Relaxed structures: Fd-3m Ca2Ta2O7(110) on I-42d CuGaS2(110)

1 cell of Ca2Ta2O7(110) on 2 of CuGaS2(110), with [1-10] along [1-10]; the film is strained by +1.9% and +0.5% in the plane and −0.5% along its normal. The learned potential PET-MAD placed the film on the substrate, for up to three pairs of terminations. DFT then relaxed up to 6 Å on each side of the interface, with the rest of the substrate held and the rest of the film rigid, and the same atoms of each slab alone.

The interface (20 Ca, 24 Cu, 24 Ga, 70 O, 48 S and 20 Ta atoms), relaxed in r2SCAN+rVV10:
206
Lattice="4.3727 6.0972 0 -8.5019 6.0972 0 0 0 56" pbc="T T F"
S -3.189 2.337 7.127
S -5.254 8.434 7.127
S -7.486 5.406 7.451
S -1.048 5.406 7.451
Cu -1.369 3.237 7.98
Ga -5.573 6.471 7.972
Ga 0.864 6.471 7.972
Cu -3.434 9.334 7.98
Cu -6.149 8.968 9.148
Cu 0.289 8.968 9.148
S -4.242 5.25 9.326
S 2.195 5.25 9.326
Ga -2.126 6.092 9.324
Ga 4.312 6.092 9.324
S 0.088 2.283 9.359
S -1.976 8.38 9.359
S -3.174 2.287 11.193
Ga -1.013 3.061 11.203
S -7.455 5.346 11.21
S -1.018 5.346 11.21
Cu -5.294 6.093 11.188
Cu 1.143 6.093 11.188
S -5.239 8.384 11.193
Ga -3.078 9.158 11.203
Cu 0 0 13.079
S 0.029 2.285 13.081
Ga -4.251 3.049 13.079
Ga 2.186 3.049 13.079
S -4.22 5.337 13.077
S 2.218 5.337 13.077
Cu -2.065 6.097 13.079
S -2.035 8.382 13.081
S -3.187 2.288 14.956
Cu -1.032 3.049 14.955
S -1.003 5.334 14.953
Ga -5.283 6.097 14.955
Ga 1.154 6.097 14.955
S -5.252 8.385 14.956
Cu -3.097 9.146 14.955
S -3.067 11.431 14.953
Ga 0 0 16.831
S 0.031 2.288 16.829
Cu -4.251 3.049 16.831
Cu 2.186 3.049 16.831
S -4.221 5.334 16.832
S 2.216 5.334 16.832
Ga -2.065 6.097 16.831
S -2.033 8.385 16.829
Ga -1.032 3.049 18.706
S -7.438 5.337 18.708
S -1.001 5.337 18.708
Cu -5.283 6.097 18.706
Cu 1.154 6.097 18.706
S -5.254 8.382 18.705
S 1.183 8.382 18.705
Ga -3.097 9.146 18.706
Cu 0 0 20.582
S 0.029 2.285 20.584
Ga -4.251 3.049 20.582
Ga 2.186 3.049 20.582
S -4.22 5.337 20.58
S 2.218 5.337 20.58
Cu -2.065 6.097 20.582
S -2.035 8.382 20.584
S -3.187 2.288 22.46
Cu -1.032 3.049 22.458
S -1.003 5.334 22.456
Ga -5.283 6.097 22.458
Ga 1.154 6.097 22.458
S -5.252 8.385 22.46
Cu -3.097 9.146 22.458
S -3.067 11.431 22.456
Ga -0.01 0.018 24.326
S 0.018 2.297 24.329
Cu 2.155 3.09 24.303
S -4.192 5.306 24.313
Ga -2.032 6.091 24.337
S -2.049 8.384 24.323
S 2.208 5.363 24.37
Cu 0.122 9.105 24.383
Ga -3.256 9.166 26.118
S -0.87 5.316 26.163
Cu -5.307 6.062 26.157
S 1.235 8.277 26.215
S -5.358 8.357 26.182
S -3.101 11.44 26.21
Ga -0.979 3.021 26.27
Cu 1.365 5.942 26.485
Ga -4.51 3.411 27.442
Cu -2.27 6.309 27.524
Cu 4.225 6.125 28.001
S -2.043 8.462 27.981
Ga 2.066 3.054 28.104
S -4.216 5.487 28.072
S -0.09 2.303 28.182
S 2.216 5.236 28.464
O -5.61 8.164 29.484
O -7.338 5.807 29.703
Ta -5.636 6.354 30.14
Ca -3.332 9.435 30.359
O -5.287 4.391 30.631
O -3.611 6.829 30.656
Ca -0.416 0.348 31.806
O -1.726 8.285 31.917
Ca 1.807 3.51 31.999
O 1.596 5.918 32.002
O -6.036 6.765 31.978
O -4.428 10.194 32.031
O -2.995 4.571 32.136
O -0.064 2.447 32.226
Ta -4.675 3.554 32.219
Ta -2.59 6.497 32.196
O -1.016 6.007 33.247
O 0.656 8.345 33.272
O -5.489 4.505 33.558
Ta 0.887 6.399 33.607
O -3.729 6.952 33.562
Ca -1.364 3.377 33.723
Ta -5.786 6.576 33.904
Ca -3.553 9.597 33.998
O -7.569 6.063 34.249
O -5.88 8.431 34.242
O 1.02 4.522 34.258
O 2.693 6.893 34.288
O -2.466 4.191 35.638
Ta -0.435 0.41 35.686
O 0.17 2.303 35.695
Ca -4.575 3.34 35.742
Ta 1.76 3.473 35.696
O -5.107 6.09 35.654
Ca -2.331 6.463 35.728
O 0.236 6.863 35.655
O -2.375 8.746 35.703
O -5.035 10.648 35.681
O 0.99 4.57 37.069
O -7.57 6.087 37.069
O 2.659 6.898 37.075
O -5.903 8.419 37.07
Ca -1.425 3.448 37.493
Ta -5.677 6.495 37.491
Ta 0.763 6.493 37.492
Ca -3.488 9.54 37.492
O -5.446 4.569 37.911
O -1.133 6.092 37.913
O -3.779 6.9 37.911
O 0.534 8.419 37.911
Ca -0.388 0.397 39.323
O -0.346 2.674 39.323
Ta -4.643 3.446 39.321
Ca 1.794 3.445 39.322
O -2.983 4.563 39.321
O 1.338 6.073 39.322
Ta -2.458 6.495 39.323
O -6.253 6.912 39.323
O -1.93 8.425 39.326
O -4.564 10.316 39.323
O -5.447 4.57 40.731
O -1.133 6.087 40.731
O -3.778 6.898 40.737
O 0.534 8.419 40.733
Ca -1.423 3.443 41.155
Ta -5.674 6.493 41.155
Ta 0.761 6.495 41.153
Ca -3.489 9.545 41.155
O 0.992 4.569 41.574
O -7.571 6.092 41.576
O 2.658 6.9 41.574
O -5.903 8.419 41.574
Ta -0.393 0.397 42.986
O 0.135 2.328 42.988
Ca -4.643 3.445 42.985
Ta 1.795 3.446 42.984
O -2.499 4.219 42.986
O -5.099 6.073 42.985
Ca -2.452 6.495 42.986
O 0.184 6.912 42.986
O -2.411 8.771 42.986
O -5.048 10.661 42.984
O 1.018 4.53 44.377
O -7.551 6.031 44.397
O 2.706 6.881 44.379
O -5.838 8.419 44.397
Ta -5.762 6.556 44.725
Ca -3.57 9.598 44.691
Ca -1.367 3.405 44.905
Ta 0.875 6.412 45.035
O -5.486 4.522 45.168
O -3.746 6.949 45.165
O -1.027 6.027 45.469
O 0.633 8.339 45.468
O -0.081 2.485 46.433
Ta -4.682 3.571 46.542
O -2.983 4.564 46.536
Ta -2.59 6.492 46.541
O 1.594 5.9 46.64
O -6.138 6.829 46.603
O -4.43 10.221 46.632
Ca -0.41 0.366 46.74
Ca 1.823 3.476 46.742
O -1.745 8.293 46.852
O -5.204 4.447 48.129
O -3.584 6.701 48.131
Ta -5.705 6.521 48.401
Ca -3.43 9.512 48.355
O -7.343 5.844 48.892
O -5.59 8.289 48.894

The strained slab of Fd-3m Ca2Ta2O7(110) alone (20 Ca, 70 O and 20 Ta atoms), relaxed in r2SCAN+rVV10:
110
Lattice="4.3727 6.0972 0 -8.5019 6.0972 0 0 0 33.6" pbc="T T F"
O -7.367 5.859 7.254
O -5.618 8.299 7.252
Ta -5.72 6.525 7.727
Ca -3.426 9.495 7.767
O -5.222 4.464 7.982
O -3.608 6.718 7.983
O -1.745 8.292 9.239
Ca -0.346 0.352 9.359
Ca 1.849 3.415 9.358
O 1.621 5.878 9.409
O -6.151 6.835 9.52
O -4.4 10.195 9.497
Ta -4.691 3.576 9.562
O -2.992 4.571 9.568
Ta -2.596 6.498 9.563
O -0.08 2.48 9.65
O -1.016 6.024 10.61
O 0.638 8.329 10.609
O -5.491 4.512 10.935
O -3.74 6.956 10.935
Ta 0.893 6.4 10.991
Ca -1.377 3.41 11.127
Ta -5.763 6.555 11.409
Ca -3.563 9.593 11.458
O 1.004 4.534 11.7
O -7.555 6.054 11.734
O 2.695 6.891 11.703
O -5.861 8.415 11.733
Ta -0.454 0.426 13.131
O 0.157 2.31 13.136
Ta 1.744 3.491 13.129
O -2.466 4.192 13.07
O -5.059 6.053 13.118
O 0.235 6.871 13.085
O -2.376 8.744 13.147
O -5.051 10.661 13.128
Ca -4.569 3.325 13.161
Ca -2.32 6.462 13.161
O 0.976 4.579 14.514
O -7.584 6.095 14.514
O 2.645 6.907 14.52
O -5.917 8.428 14.515
Ca -1.439 3.457 14.938
Ta -5.69 6.504 14.936
Ta 0.749 6.502 14.937
Ca -3.501 9.549 14.938
O -5.459 4.578 15.357
O -1.147 6.101 15.358
O -3.793 6.909 15.357
O 0.52 8.428 15.357
Ca -0.402 0.406 16.768
O -0.36 2.683 16.768
Ta -4.656 3.454 16.767
Ca 1.781 3.454 16.768
O -2.997 4.572 16.767
O 1.325 6.082 16.768
Ta -2.472 6.504 16.768
O -6.267 6.921 16.768
O -1.944 8.434 16.771
O -4.578 10.325 16.768
O -5.461 4.579 18.177
O -1.146 6.095 18.177
O -3.792 6.907 18.183
O 0.52 8.428 18.178
Ca -1.437 3.452 18.601
Ta -5.688 6.502 18.6
Ta 0.747 6.504 18.599
Ca -3.503 9.554 18.601
O 0.978 4.578 19.019
O -7.584 6.101 19.021
O 2.644 6.909 19.019
O -5.917 8.428 19.02
Ta -0.407 0.406 20.431
O 0.121 2.337 20.434
Ca -4.657 3.454 20.43
Ta 1.781 3.454 20.429
O -2.513 4.228 20.431
O -5.113 6.082 20.431
Ca -2.466 6.503 20.431
O 0.17 6.921 20.431
O -2.425 8.78 20.431
O -5.061 10.669 20.43
O 1.004 4.539 21.823
O -7.565 6.04 21.842
O 2.692 6.89 21.824
O -5.852 8.428 21.842
Ca -3.583 9.607 22.136
Ta -5.776 6.565 22.171
Ca -1.381 3.414 22.351
Ta 0.861 6.421 22.48
O -5.5 4.531 22.614
O -3.76 6.958 22.61
O -1.041 6.036 22.915
O 0.619 8.348 22.914
O -0.095 2.494 23.878
Ta -4.696 3.58 23.987
O -2.997 4.573 23.981
Ta -2.604 6.501 23.986
O -6.152 6.838 24.049
O 1.58 5.909 24.085
O -4.444 10.229 24.078
Ca -0.424 0.374 24.186
Ca 1.809 3.485 24.188
O -1.759 8.302 24.297
O -5.218 4.456 25.574
O -3.598 6.71 25.577
Ta -5.719 6.529 25.846
Ca -3.444 9.521 25.8
O -7.357 5.853 26.338
O -5.604 8.297 26.339
